Relaxed surfaces of ScVO3 (Pnma)

Miller indices refer to the conventional cell with roughly a = 5.4 Å, b = 7.8 Å, c = 5.1 Å. A slab's termination, or an adsorbate's site, needn't be the most stable one. Unless it was free, the lattice is the bulk crystal's, which may come from another functional.

A (121) slab with OH added as an adsorbate (1 H, 37 O, 12 Sc and 12 V atoms, net moment 1 μB), relaxed in r2SCAN+U with the first 20 atoms held:
62
Lattice="7.3369 0 0 -0.4257 10.6212 0 0 0 22.4618" pbc="T T F"
O 6.294 9.348 6.307
O 3.468 2.087 6.422
O 3.718 7.386 6.536
O 7.03 3.682 6.64
O 1.854 5.198 6.661
Sc 1.849 3.121 7.149
V 0.139 0.054 7.216
O 1.638 10.17 7.169
V 3.766 0.44 7.341
Sc 5.298 2.975 7.309
V 0.073 5.471 7.31
V 3.538 5.716 7.395
O 5.708 0.997 7.499
Sc 5.477 8.033 7.503
Sc 2.142 8.224 7.575
O 5.488 5.706 7.878
O 0.241 7.434 7.961
O 3.444 3.896 8.271
O 3.983 9.321 8.281
O 0.978 1.822 8.426
O 2.842 6.783 8.939
O 0.46 4.795 9.108
O 6.848 9.986 9.055
O 3.616 1.135 9.234
O 5.71 2.895 9.329
Sc 5.686 0.628 9.623
Sc 1.757 0.493 9.886
O 5.494 7.642 9.86
V 0.207 3.044 9.984
V 3.88 3.063 10.013
V -0.016 8.35 9.986
V 3.679 8.362 9.97
Sc 5.99 5.588 10.066
O 1.828 9.056 10.084
Sc 2.055 5.486 10.325
O 2.036 3.241 10.64
O 4.126 5.004 10.741
O -0.023 1.293 10.826
O 0.443 6.703 10.956
O 4.491 9.965 11.02
O 6.763 4.25 11.504
O 3.336 7.455 11.689
O 4.273 2.289 11.77
O 2.285 0.327 12.024
O -0.244 9.282 12.011
Sc 5.166 8.553 12.396
Sc 1.876 8.788 12.381
V 4.247 0.472 12.546
O 2.011 5.165 12.451
V 0.356 0.651 12.635
V 3.968 5.705 12.609
Sc 2.488 3.206 12.674
O 5.683 6.597 12.716
V 0.242 6.04 12.827
Sc 6.04 3.141 13.004
O 5.928 0.97 13.292
O 0.822 2.356 13.305
O 3.595 9.389 13.419
O 4.224 4.131 13.59
O 0.968 7.331 13.603
O 6.957 4.734 14.156
H 6.256 5.149 14.672

A (121) slab with O added as an adsorbate (37 O, 12 Sc and 12 V atoms, net moment 2 μB), relaxed in r2SCAN+U with the first 20 atoms held:
61
Lattice="7.3369 0 0 -0.4257 10.6212 0 0 0 22.4618" pbc="T T F"
O 6.294 9.348 6.307
O 3.468 2.087 6.422
O 3.718 7.386 6.536
O 7.03 3.682 6.64
O 1.854 5.198 6.661
Sc 1.849 3.121 7.149
V 0.139 0.054 7.216
O 1.638 10.17 7.169
V 3.766 0.44 7.341
Sc 5.298 2.975 7.309
V 0.073 5.471 7.31
V 3.538 5.716 7.395
O 5.708 0.997 7.499
Sc 5.477 8.033 7.503
Sc 2.142 8.224 7.575
O 5.488 5.706 7.878
O 0.241 7.434 7.961
O 3.444 3.896 8.271
O 3.983 9.321 8.281
O 0.978 1.822 8.426
O 2.844 6.789 8.938
O 0.453 4.788 9.103
O 6.855 9.987 9.057
O 3.615 1.132 9.237
O 5.706 2.881 9.33
Sc 5.688 0.627 9.62
O 5.494 7.654 9.842
Sc 1.756 0.49 9.891
V 0.202 3.039 9.981
V 3.878 3.062 10.015
V -0.01 8.342 9.982
V 3.68 8.368 9.971
Sc 6.005 5.606 10.082
O 1.831 9.057 10.096
Sc 2.041 5.494 10.308
O 2.031 3.254 10.642
O 4.119 5.011 10.73
O -0.018 1.291 10.827
O 0.453 6.697 10.935
O 4.498 9.968 11.029
O 6.751 4.231 11.494
O 3.346 7.462 11.701
O 4.251 2.294 11.777
O 2.278 0.324 12.034
O -0.248 9.289 12.027
O 1.986 5.195 12.44
Sc 5.166 8.562 12.395
Sc 1.864 8.776 12.393
V 4.241 0.48 12.55
V 0.346 0.654 12.64
V 3.996 5.707 12.572
O 5.733 6.574 12.579
Sc 2.479 3.218 12.668
V 0.221 5.95 12.885
Sc 6.063 3.175 13.043
O 5.922 1.001 13.294
O 0.818 2.368 13.315
O 3.594 9.391 13.421
O 4.219 4.16 13.562
O 0.905 7.309 13.595
O 7.084 4.84 14.024

A (121) slab with O2H added as an adsorbate (1 H, 38 O, 12 Sc and 12 V atoms, net moment 1 μB), relaxed in r2SCAN+U with the first 20 atoms held:
63
Lattice="7.3369 0 0 -0.4257 10.6212 0 0 0 22.4618" pbc="T T F"
O 6.294 9.348 6.307
O 3.468 2.087 6.422
O 3.718 7.386 6.536
O 7.03 3.682 6.64
O 1.854 5.198 6.661
Sc 1.849 3.121 7.149
V 0.139 0.054 7.216
O 1.638 10.17 7.169
V 3.766 0.44 7.341
Sc 5.298 2.975 7.309
V 0.073 5.471 7.31
V 3.538 5.716 7.395
O 5.708 0.997 7.499
Sc 5.477 8.033 7.503
Sc 2.142 8.224 7.575
O 5.488 5.706 7.878
O 0.241 7.434 7.961
O 3.444 3.896 8.271
O 3.983 9.321 8.281
O 0.978 1.822 8.426
O 2.848 6.787 8.935
O 6.848 9.981 9.049
O 0.452 4.79 9.11
O 3.612 1.133 9.239
O 5.701 2.886 9.336
Sc 5.681 0.62 9.615
O 5.499 7.64 9.846
Sc 1.754 0.488 9.88
V 0.201 3.039 9.994
V 3.872 3.063 10.03
V -0.014 8.348 9.978
V 3.686 8.363 9.969
Sc 5.996 5.587 10.065
O 1.832 9.053 10.077
Sc 2.067 5.475 10.301
O 2.025 3.252 10.662
O 4.131 5.009 10.727
O -0.031 1.279 10.811
O 0.468 6.705 10.944
O 4.49 9.965 11.026
O 6.739 4.24 11.514
O 3.367 7.473 11.698
O 4.237 2.308 11.803
O 2.269 0.31 12.017
O -0.251 9.268 11.999
O 2.031 5.214 12.413
Sc 5.156 8.557 12.411
Sc 1.884 8.797 12.374
V 4.221 0.483 12.533
V 0.331 0.627 12.613
V 4.012 5.71 12.592
Sc 2.442 3.262 12.732
O 5.719 6.584 12.691
V 0.283 6.085 12.805
Sc 6.029 3.131 13.018
O 5.909 0.97 13.276
O 0.776 2.336 13.261
O 3.586 9.401 13.427
O 4.241 4.156 13.595
O 0.964 7.372 13.634
O 7.122 4.789 14.184
O 0.993 4.356 14.885
H 1.191 5.159 15.391

A (121) slab with O2H added as an adsorbate (1 H, 38 O, 12 Sc and 12 V atoms, net moment 1 μB), relaxed in r2SCAN+U with the first 20 atoms held:
63
Lattice="7.3369 0 0 -0.4257 10.6212 0 0 0 22.4618" pbc="T T F"
O 6.294 9.348 6.307
O 3.468 2.087 6.422
O 3.718 7.386 6.536
O 7.03 3.682 6.64
O 1.854 5.198 6.661
Sc 1.849 3.121 7.149
V 0.139 0.054 7.216
O 1.638 10.17 7.169
V 3.766 0.44 7.341
Sc 5.298 2.975 7.309
V 0.073 5.471 7.31
V 3.538 5.716 7.395
O 5.708 0.997 7.499
Sc 5.477 8.033 7.503
Sc 2.142 8.224 7.575
O 5.488 5.706 7.878
O 0.241 7.434 7.961
O 3.444 3.896 8.271
O 3.983 9.321 8.281
O 0.978 1.822 8.426
O 2.847 6.778 8.937
O 0.436 4.799 9.118
O 6.846 9.983 9.054
O 3.623 1.132 9.231
O 5.707 2.88 9.336
Sc 5.695 0.631 9.624
Sc 1.769 0.475 9.882
O 5.493 7.646 9.871
V 0.201 3.04 9.99
V 3.873 3.061 9.996
V -0.011 8.341 9.97
V 3.68 8.364 9.965
O 1.826 9.035 10.04
Sc 5.985 5.587 10.122
Sc 2.042 5.484 10.309
O 2.032 3.252 10.612
O 0.016 1.291 10.841
O 4.109 4.993 10.766
O 0.445 6.701 10.961
O 4.512 9.967 11.021
O 6.763 4.209 11.532
O 3.314 7.461 11.682
O 4.249 2.293 11.766
O 2.326 0.266 11.973
O -0.231 9.308 12.035
O 1.972 5.171 12.438
Sc 5.197 8.543 12.379
Sc 1.875 8.794 12.388
V 4.258 0.459 12.558
Sc 2.525 3.207 12.629
V 3.911 5.758 12.61
O 5.67 6.559 12.617
V 0.362 0.668 12.652
V 0.245 6.011 12.828
Sc 5.8 3.229 13.045
O 5.943 1.067 13.279
O 3.64 9.38 13.415
O 1.135 2.172 13.516
O 4.094 4.156 13.595
O 0.931 7.327 13.597
O 6.753 4.84 14.157
H 0.43 3.106 14.46
O 6.978 3.602 14.896

A (121) slab with O2H added as an adsorbate (1 H, 38 O, 12 Sc and 12 V atoms, net moment 1 μB), relaxed in r2SCAN+U with the first 20 atoms held:
63
Lattice="7.3369 0 0 -0.4257 10.6212 0 0 0 22.4618" pbc="T T F"
O 6.294 9.348 6.307
O 3.468 2.087 6.422
O 3.718 7.386 6.536
O 7.03 3.682 6.64
O 1.854 5.198 6.661
Sc 1.849 3.121 7.149
V 0.139 0.054 7.216
O 1.638 10.17 7.169
V 3.766 0.44 7.341
Sc 5.298 2.975 7.309
V 0.073 5.471 7.31
V 3.538 5.716 7.395
O 5.708 0.997 7.499
Sc 5.477 8.033 7.503
Sc 2.142 8.224 7.575
O 5.488 5.706 7.878
O 0.241 7.434 7.961
O 3.444 3.896 8.271
O 3.983 9.321 8.281
O 0.978 1.822 8.426
O 2.845 6.786 8.938
O 0.452 4.797 9.112
O 6.853 9.99 9.058
O 3.614 1.13 9.232
O 5.707 2.883 9.327
Sc 5.685 0.626 9.625
Sc 1.755 0.497 9.89
O 5.497 7.648 9.863
V 0.2 3.045 9.982
V 3.877 3.059 10.003
V -0.011 8.35 9.987
V 3.68 8.366 9.971
Sc 5.991 5.594 10.094
O 1.831 9.062 10.089
Sc 2.057 5.486 10.315
O 2.032 3.233 10.636
O 4.12 4.998 10.741
O -0.021 1.296 10.837
O 0.468 6.708 10.959
O 4.496 9.963 11.026
O 6.745 4.225 11.496
O 3.342 7.455 11.692
O 4.269 2.273 11.752
O 2.281 0.328 12.039
O -0.25 9.293 12.012
O 2.009 5.171 12.437
Sc 5.169 8.53 12.393
Sc 1.878 8.788 12.386
V 4.242 0.458 12.552
V 0.338 0.636 12.642
V 3.964 5.706 12.612
Sc 2.493 3.205 12.655
O 5.696 6.559 12.661
V 0.268 6.058 12.843
Sc 5.97 3.139 12.985
O 5.919 0.996 13.297
O 0.838 2.34 13.365
O 3.606 9.383 13.418
O 4.205 4.103 13.556
O 0.943 7.377 13.617
O 6.98 4.762 14.152
H 0.814 3.405 14.722
O 0.704 4.333 15.039

A (121) slab with OH added as an adsorbate (1 H, 37 O, 12 Sc and 12 V atoms, net moment 1 μB), relaxed in r2SCAN+U with the first 20 atoms held:
62
Lattice="7.3369 0 0 -0.4257 10.6212 0 0 0 22.4618" pbc="T T F"
O 6.294 9.348 6.307
O 3.468 2.087 6.422
O 3.718 7.386 6.536
O 7.03 3.682 6.64
O 1.854 5.198 6.661
Sc 1.849 3.121 7.149
V 0.139 0.054 7.216
O 1.638 10.17 7.169
V 3.766 0.44 7.341
Sc 5.298 2.975 7.309
V 0.073 5.471 7.31
V 3.538 5.716 7.395
O 5.708 0.997 7.499
Sc 5.477 8.033 7.503
Sc 2.142 8.224 7.575
O 5.488 5.706 7.878
O 0.241 7.434 7.961
O 3.444 3.896 8.271
O 3.983 9.321 8.281
O 0.978 1.822 8.426
O 2.846 6.773 8.941
O 0.493 4.756 9.096
O 6.826 10.007 9.067
O 3.611 1.126 9.212
O 5.734 2.906 9.311
Sc 5.69 0.656 9.619
Sc 1.746 0.521 9.899
V 0.22 3.03 9.991
V 3.886 3.04 9.963
O 5.478 7.651 9.983
V 3.607 8.349 10.011
V 0.026 8.358 9.99
O 1.83 9.114 9.96
Sc 6.004 5.588 10.055
Sc 2.083 5.478 10.321
O 2.057 3.127 10.634
O 4.145 4.956 10.729
O 7.283 1.294 10.925
O 0.456 6.672 10.882
O 4.481 9.964 11.024
O 6.78 4.255 11.524
O 4.411 2.142 11.598
O 3.284 7.374 11.711
O -0.2 9.234 11.896
O 2.439 0.528 12.137
Sc 5.249 8.385 12.291
O 2.02 5.018 12.443
V 4.302 0.321 12.471
Sc 2.46 3.023 12.644
V 3.932 5.626 12.605
V 0.259 5.945 12.719
V 0.439 0.579 12.78
Sc 5.901 2.944 12.786
O 5.671 6.468 12.787
Sc 1.75 8.725 12.828
O 5.757 0.878 13.33
O 0.658 2.394 13.326
O 3.732 9.312 13.369
O 4.241 3.929 13.487
O 0.994 7.208 13.749
O 0.792 10.111 14.205
H 0.246 9.725 14.895

A (121) slab with O added as an adsorbate (37 O, 12 Sc and 12 V atoms, net moment 2 μB), relaxed in r2SCAN+U with the first 20 atoms held:
61
Lattice="7.3369 0 0 -0.4257 10.6212 0 0 0 22.4618" pbc="T T F"
O 6.294 9.348 6.307
O 3.468 2.087 6.422
O 3.718 7.386 6.536
O 7.03 3.682 6.64
O 1.854 5.198 6.661
Sc 1.849 3.121 7.149
V 0.139 0.054 7.216
O 1.638 10.17 7.169
V 3.766 0.44 7.341
Sc 5.298 2.975 7.309
V 0.073 5.471 7.31
V 3.538 5.716 7.395
O 5.708 0.997 7.499
Sc 5.477 8.033 7.503
Sc 2.142 8.224 7.575
O 5.488 5.706 7.878
O 0.241 7.434 7.961
O 3.444 3.896 8.271
O 3.983 9.321 8.281
O 0.978 1.822 8.426
O 2.846 6.76 8.942
O 0.48 4.763 9.097
O 6.82 9.992 9.056
O 3.612 1.133 9.218
O 5.73 2.906 9.326
Sc 5.681 0.613 9.642
Sc 1.731 0.484 9.883
O 5.478 7.64 9.936
O 1.824 9.075 9.931
V 0.223 3.02 9.982
V 3.886 3.049 9.952
Sc 6 5.597 10.041
V 0.013 8.348 9.978
V 3.624 8.352 10.012
Sc 2.071 5.475 10.315
O 2.061 3.197 10.627
O 4.15 4.972 10.743
O -0.04 1.304 10.897
O 0.453 6.669 10.888
O 4.473 9.933 11.023
O 6.792 4.257 11.553
O 4.355 2.163 11.66
O 3.295 7.43 11.754
O -0.202 9.244 11.89
O 2.283 0.51 11.988
Sc 5.219 8.505 12.37
V 4.188 0.346 12.518
O 2.037 5.054 12.47
Sc 2.534 3.098 12.61
V 3.956 5.694 12.603
Sc 5.908 2.943 12.744
V 0.242 5.972 12.729
O 5.674 6.542 12.786
Sc 1.714 8.715 12.787
V 0.463 0.588 12.872
O 6 0.761 13.162
O 0.737 2.318 13.314
O 4.298 3.965 13.478
O 3.632 9.384 13.453
O 0.983 7.228 13.754
O 0.653 10.267 14.065

A (121) slab with O added as an adsorbate (37 O, 12 Sc and 12 V atoms), relaxed in r2SCAN+U with the first 20 atoms held:
61
Lattice="7.3369 0 0 -0.4257 10.6212 0 0 0 22.4618" pbc="T T F"
O 6.294 9.348 6.307
O 3.468 2.087 6.422
O 3.718 7.386 6.536
O 7.03 3.682 6.64
O 1.854 5.198 6.661
Sc 1.849 3.121 7.149
V 0.139 0.054 7.216
O 1.638 10.17 7.169
V 3.766 0.44 7.341
Sc 5.298 2.975 7.309
V 0.073 5.471 7.31
V 3.538 5.716 7.395
O 5.708 0.997 7.499
Sc 5.477 8.033 7.503
Sc 2.142 8.224 7.575
O 5.488 5.706 7.878
O 0.241 7.434 7.961
O 3.444 3.896 8.271
O 3.983 9.321 8.281
O 0.978 1.822 8.426
O 2.905 6.812 8.951
O 0.49 4.755 9.078
O 6.823 9.995 9.05
O 3.621 1.131 9.214
O 5.727 2.909 9.317
Sc 5.689 0.621 9.64
O 1.847 9.065 9.831
Sc 1.742 0.489 9.904
O 5.486 7.665 9.89
V 0.216 3.021 9.987
V 3.891 3.047 9.973
Sc 6.012 5.597 10.038
V 0.034 8.347 9.958
V 3.624 8.356 10.028
Sc 2.079 5.452 10.287
O 2.051 3.205 10.616
O 4.151 4.988 10.721
O 0.468 6.674 10.834
O 7.279 1.303 10.894
O 4.443 9.896 10.982
O 6.791 4.283 11.519
O 3.364 7.469 11.6
O 4.339 2.225 11.677
O -0.197 9.232 11.86
O 2.315 0.492 11.953
O 2.053 5.113 12.401
Sc 5.274 8.522 12.373
V 4.233 0.381 12.523
Sc 2.483 3.121 12.619
V 3.976 5.685 12.584
V 0.267 6.014 12.686
O 5.69 6.553 12.725
Sc 5.93 2.979 12.801
V 0.452 0.62 12.851
Sc 1.664 8.88 12.966
O 5.916 0.934 13.245
O 0.709 2.456 13.291
O 3.675 9.348 13.419
O 4.28 4.064 13.493
O 0.996 7.24 13.74
O 0.64 10.278 14.086

A (121) slab with O added as an adsorbate (37 O, 12 Sc and 12 V atoms), relaxed in r2SCAN+U with the first 20 atoms held:
61
Lattice="7.3369 0 0 -0.4257 10.6212 0 0 0 22.4618" pbc="T T F"
O 6.294 9.348 6.307
O 3.468 2.087 6.422
O 3.718 7.386 6.536
O 7.03 3.682 6.64
O 1.854 5.198 6.661
Sc 1.849 3.121 7.149
V 0.139 0.054 7.216
O 1.638 10.17 7.169
V 3.766 0.44 7.341
Sc 5.298 2.975 7.309
V 0.073 5.471 7.31
V 3.538 5.716 7.395
O 5.708 0.997 7.499
Sc 5.477 8.033 7.503
Sc 2.142 8.224 7.575
O 5.488 5.706 7.878
O 0.241 7.434 7.961
O 3.444 3.896 8.271
O 3.983 9.321 8.281
O 0.978 1.822 8.426
O 2.856 6.757 8.937
O 0.471 4.771 9.111
O 6.821 9.994 9.055
O 3.617 1.127 9.218
O 5.733 2.928 9.331
Sc 5.677 0.609 9.657
Sc 1.746 0.474 9.902
O 5.489 7.625 9.901
O 1.822 9.056 9.897
V 0.225 3.01 9.996
V 3.89 3.025 9.967
Sc 5.971 5.585 10.01
V 0.002 8.364 9.952
V 3.625 8.35 10.01
Sc 2.119 5.435 10.271
O 2.057 3.179 10.619
O 4.16 4.956 10.718
O 7.279 1.299 10.908
O 0.502 6.685 10.886
O 4.477 9.93 11.026
O 6.824 4.313 11.613
O 4.349 2.185 11.667
O 3.324 7.429 11.742
O -0.221 9.198 11.861
O 2.318 0.416 11.954
O 2.039 5.079 12.407
Sc 5.196 8.505 12.36
V 4.236 0.373 12.56
Sc 2.484 3.092 12.628
V 3.981 5.666 12.576
V 0.256 5.99 12.577
O 5.715 6.516 12.671
Sc 5.921 2.912 12.811
Sc 1.719 8.836 12.788
V 0.463 0.549 12.87
O 5.928 0.902 13.288
O 0.731 2.397 13.31
O 4.281 4.003 13.491
O 3.638 9.361 13.457
O 0.907 7.122 13.636
O 0.677 10.169 14.052

A (121) slab with O added as an adsorbate (37 O, 12 Sc and 12 V atoms, net moment 2 μB), relaxed in r2SCAN+U with the first 20 atoms held:
61
Lattice="7.3369 0 0 -0.4257 10.6212 0 0 0 22.4618" pbc="T T F"
O 6.294 9.348 6.307
O 3.468 2.087 6.422
O 3.718 7.386 6.536
O 7.03 3.682 6.64
O 1.854 5.198 6.661
Sc 1.849 3.121 7.149
V 0.139 0.054 7.216
O 1.638 10.17 7.169
V 3.766 0.44 7.341
Sc 5.298 2.975 7.309
V 0.073 5.471 7.31
V 3.538 5.716 7.395
O 5.708 0.997 7.499
Sc 5.477 8.033 7.503
Sc 2.142 8.224 7.575
O 5.488 5.706 7.878
O 0.241 7.434 7.961
O 3.444 3.896 8.271
O 3.983 9.321 8.281
O 0.978 1.822 8.426
O 2.854 6.761 8.948
O 6.807 9.975 9.042
O 0.471 4.749 9.089
O 3.623 1.138 9.217
O 5.72 2.889 9.334
Sc 5.704 0.633 9.607
Sc 1.745 0.482 9.882
O 1.823 9.07 9.884
V 0.219 3.014 9.992
V 3.881 3.051 9.97
O 5.474 7.651 9.997
V 0.023 8.332 9.955
V 3.606 8.353 10.024
Sc 6.001 5.587 10.058
Sc 2.063 5.45 10.298
O 2.053 3.2 10.626
O 4.14 4.982 10.738
O -0.04 1.284 10.882
O 0.461 6.661 10.868
O 4.465 9.962 11.033
O 6.776 4.26 11.536
O 4.325 2.156 11.702
O 3.329 7.503 11.805
O -0.203 9.207 11.846
O 2.346 0.519 11.932
Sc 5.29 8.445 12.307
O 2.033 5.08 12.438
V 4.249 0.347 12.458
Sc 2.465 3.101 12.64
V 3.947 5.68 12.611
V 0.257 5.969 12.717
V 0.467 0.584 12.836
Sc 5.924 2.957 12.819
O 5.68 6.53 12.778
Sc 1.659 8.771 12.813
O 5.914 0.894 13.201
O 0.695 2.422 13.311
O 3.648 9.545 13.436
O 4.267 3.999 13.494
O 0.976 7.236 13.74
O 0.679 10.231 14.028

A (121) slab (36 O, 12 Sc and 12 V atoms), relaxed in r2SCAN+U with the first 20 atoms held:
60
Lattice="7.3369 0 0 -0.4257 10.6212 0 0 0 22.4618" pbc="T T F"
O 6.294 9.348 6.307
O 3.468 2.087 6.422
O 3.718 7.386 6.536
O 7.03 3.682 6.64
O 1.854 5.198 6.661
Sc 1.849 3.121 7.149
V 0.139 0.054 7.216
O 1.638 10.17 7.169
V 3.766 0.44 7.341
Sc 5.298 2.975 7.309
V 0.073 5.471 7.31
V 3.538 5.716 7.395
O 5.708 0.997 7.499
Sc 5.477 8.033 7.503
Sc 2.142 8.224 7.575
O 5.488 5.706 7.878
O 0.241 7.434 7.961
O 3.444 3.896 8.271
O 3.983 9.321 8.281
O 0.978 1.822 8.426
O 2.845 6.775 8.936
O 0.478 4.783 9.104
O 6.846 10.003 9.064
O 3.606 1.125 9.223
O 5.714 2.907 9.325
Sc 5.666 0.613 9.637
Sc 1.75 0.503 9.905
O 5.495 7.637 9.885
V 0.208 3.046 9.981
V 3.876 3.046 9.981
V -0.005 8.358 9.982
V 3.664 8.357 9.981
Sc 6.004 5.589 10.055
O 1.833 9.076 10.076
Sc 2.087 5.479 10.324
O 2.038 3.186 10.637
O 4.148 4.967 10.74
O 7.273 1.31 10.858
O 0.482 6.711 10.898
O 4.483 9.938 11.027
O 6.775 4.273 11.539
O 4.307 2.196 11.692
O 3.345 7.392 11.681
O -0.25 9.278 12
O 2.263 0.388 12.082
Sc 5.185 8.491 12.389
O 2.045 5.095 12.463
Sc 1.849 8.677 12.461
V 4.212 0.375 12.568
V 3.987 5.653 12.622
V 0.342 0.622 12.651
Sc 2.454 3.118 12.653
V 0.276 6.036 12.744
Sc 5.903 2.97 12.812
O 5.689 6.546 12.797
O 5.898 0.892 13.3
O 0.72 2.411 13.321
O 3.606 9.327 13.427
O 4.286 4.005 13.541
O 1.034 7.363 13.654

A (121) slab with O2H added as an adsorbate (1 H, 38 O, 12 Sc and 12 V atoms, net moment 1 μB), relaxed in r2SCAN+U with the first 20 atoms held:
63
Lattice="7.3369 0 0 -0.4257 10.6212 0 0 0 22.4618" pbc="T T F"
O 6.294 9.348 6.307
O 3.468 2.087 6.422
O 3.718 7.386 6.536
O 7.03 3.682 6.64
O 1.854 5.198 6.661
Sc 1.849 3.121 7.149
V 0.139 0.054 7.216
O 1.638 10.17 7.169
V 3.766 0.44 7.341
Sc 5.298 2.975 7.309
V 0.073 5.471 7.31
V 3.538 5.716 7.395
O 5.708 0.997 7.499
Sc 5.477 8.033 7.503
Sc 2.142 8.224 7.575
O 5.488 5.706 7.878
O 0.241 7.434 7.961
O 3.444 3.896 8.271
O 3.983 9.321 8.281
O 0.978 1.822 8.426
O 2.847 6.768 8.943
O 6.838 10.007 9.049
O 0.468 4.768 9.101
O 3.606 1.128 9.23
O 5.714 2.898 9.338
Sc 5.66 0.586 9.645
O 5.488 7.632 9.824
Sc 1.739 0.471 9.889
V 0.21 3.033 9.982
V 3.87 3.059 9.965
Sc 5.987 5.605 10.024
V 3.67 8.349 10.03
V -0.008 8.357 9.957
O 1.836 9.067 10.013
Sc 2.065 5.491 10.315
O 2.038 3.219 10.638
O 4.141 4.99 10.746
O 7.283 1.303 10.886
O 0.44 6.687 10.879
O 4.49 9.931 11.068
O 6.773 4.278 11.567
O 4.277 2.216 11.69
O 3.313 7.446 11.751
O -0.24 9.324 11.795
O 2.26 0.41 12.03
V 4.17 0.391 12.55
O 2.026 5.108 12.471
Sc 2.495 3.155 12.633
V 3.965 5.743 12.608
Sc 5.279 8.623 12.573
Sc 1.787 8.766 12.579
V 0.372 0.612 12.711
V 0.223 5.991 12.707
Sc 5.848 2.976 12.786
O 5.679 6.603 12.828
O 5.91 0.88 13.222
O 0.724 2.31 13.285
O 4.266 4.027 13.51
O 3.569 9.413 13.477
O 0.956 7.33 13.679
O 0.443 10.022 14.095
H -0.095 8.248 14.364
O 6.686 9.105 14.413

A (121) slab with O2H added as an adsorbate (1 H, 38 O, 12 Sc and 12 V atoms, net moment 1 μB), relaxed in r2SCAN+U with the first 20 atoms held:
63
Lattice="7.3369 0 0 -0.4257 10.6212 0 0 0 22.4618" pbc="T T F"
O 6.294 9.348 6.307
O 3.468 2.087 6.422
O 3.718 7.386 6.536
O 7.03 3.682 6.64
O 1.854 5.198 6.661
Sc 1.849 3.121 7.149
V 0.139 0.054 7.216
O 1.638 10.17 7.169
V 3.766 0.44 7.341
Sc 5.298 2.975 7.309
V 0.073 5.471 7.31
V 3.538 5.716 7.395
O 5.708 0.997 7.499
Sc 5.477 8.033 7.503
Sc 2.142 8.224 7.575
O 5.488 5.706 7.878
O 0.241 7.434 7.961
O 3.444 3.896 8.271
O 3.983 9.321 8.281
O 0.978 1.822 8.426
O 2.85 6.751 8.938
O 6.812 9.973 9.048
O 0.476 4.768 9.104
O 3.617 1.139 9.205
O 5.725 2.896 9.337
Sc 5.657 0.59 9.635
Sc 1.752 0.454 9.814
O 5.481 7.639 9.945
O 1.82 9.039 9.888
V 0.226 3.026 9.989
V 3.88 3.045 9.976
V 0.011 8.332 9.971
V 3.631 8.343 9.999
Sc 5.996 5.589 10.05
Sc 2.083 5.473 10.334
O 2.053 3.205 10.643
O 4.149 4.965 10.749
O 7.282 1.271 10.872
O 0.468 6.683 10.905
O 4.462 9.935 11.024
O 6.775 4.271 11.539
O 4.331 2.17 11.708
O 3.28 7.406 11.723
O 2.265 0.44 11.83
O -0.19 9.252 11.992
Sc 5.211 8.507 12.353
V 4.082 0.35 12.548
O 2.038 5.057 12.489
V 3.969 5.667 12.621
V 0.392 0.613 12.679
Sc 2.497 3.086 12.666
V 0.248 5.978 12.741
Sc 1.77 8.651 12.703
Sc 5.916 2.961 12.771
O 5.678 6.546 12.777
O 6.01 0.754 13.177
O 0.681 2.402 13.235
O 3.662 9.322 13.442
O 4.315 3.997 13.525
O 0.992 7.248 13.76
O 1.098 10.465 14.107
O 2.675 0.758 14.333
H 3.126 0.265 15.036

A (121) slab with O2H added as an adsorbate (1 H, 38 O, 12 Sc and 12 V atoms, net moment 1 μB), relaxed in r2SCAN+U with the first 20 atoms held:
63
Lattice="7.3369 0 0 -0.4257 10.6212 0 0 0 22.4618" pbc="T T F"
O 6.294 9.348 6.307
O 3.468 2.087 6.422
O 3.718 7.386 6.536
O 7.03 3.682 6.64
O 1.854 5.198 6.661
Sc 1.849 3.121 7.149
V 0.139 0.054 7.216
O 1.638 10.17 7.169
V 3.766 0.44 7.341
Sc 5.298 2.975 7.309
V 0.073 5.471 7.31
V 3.538 5.716 7.395
O 5.708 0.997 7.499
Sc 5.477 8.033 7.503
Sc 2.142 8.224 7.575
O 5.488 5.706 7.878
O 0.241 7.434 7.961
O 3.444 3.896 8.271
O 3.983 9.321 8.281
O 0.978 1.822 8.426
O 2.848 6.783 8.946
O 0.482 4.763 9.096
O 6.848 10.024 9.062
O 3.606 1.121 9.227
O 5.722 2.897 9.318
Sc 5.682 0.639 9.624
O 5.491 7.644 9.842
Sc 1.732 0.514 9.906
V 0.209 3.04 9.988
V 3.874 3.051 9.968
Sc 5.99 5.61 10.024
V 3.661 8.343 10.038
V 0.006 8.363 9.969
O 1.847 9.111 10.072
Sc 2.076 5.484 10.315
O 2.041 3.162 10.64
O 4.143 4.98 10.727
O 7.279 1.307 10.914
O 0.45 6.686 10.875
O 4.496 9.961 11.08
O 6.762 4.284 11.536
O 4.358 2.176 11.62
O 3.304 7.404 11.735
O -0.234 9.269 11.798
O 2.38 0.536 12.177
O 2.016 5.058 12.443
V 4.252 0.359 12.478
V 3.943 5.68 12.602
Sc 5.321 8.532 12.567
Sc 1.763 8.734 12.616
Sc 2.426 3.067 12.655
V 0.236 5.945 12.695
V 0.371 0.601 12.763
Sc 5.865 2.979 12.798
O 5.674 6.542 12.83
O 5.714 0.901 13.318
O 0.618 2.416 13.336
O 3.6 9.385 13.401
O 4.227 3.978 13.491
O 0.972 7.273 13.686
O 0.438 9.948 14.119
H -0.134 8.196 14.421
O 6.657 9.046 14.434
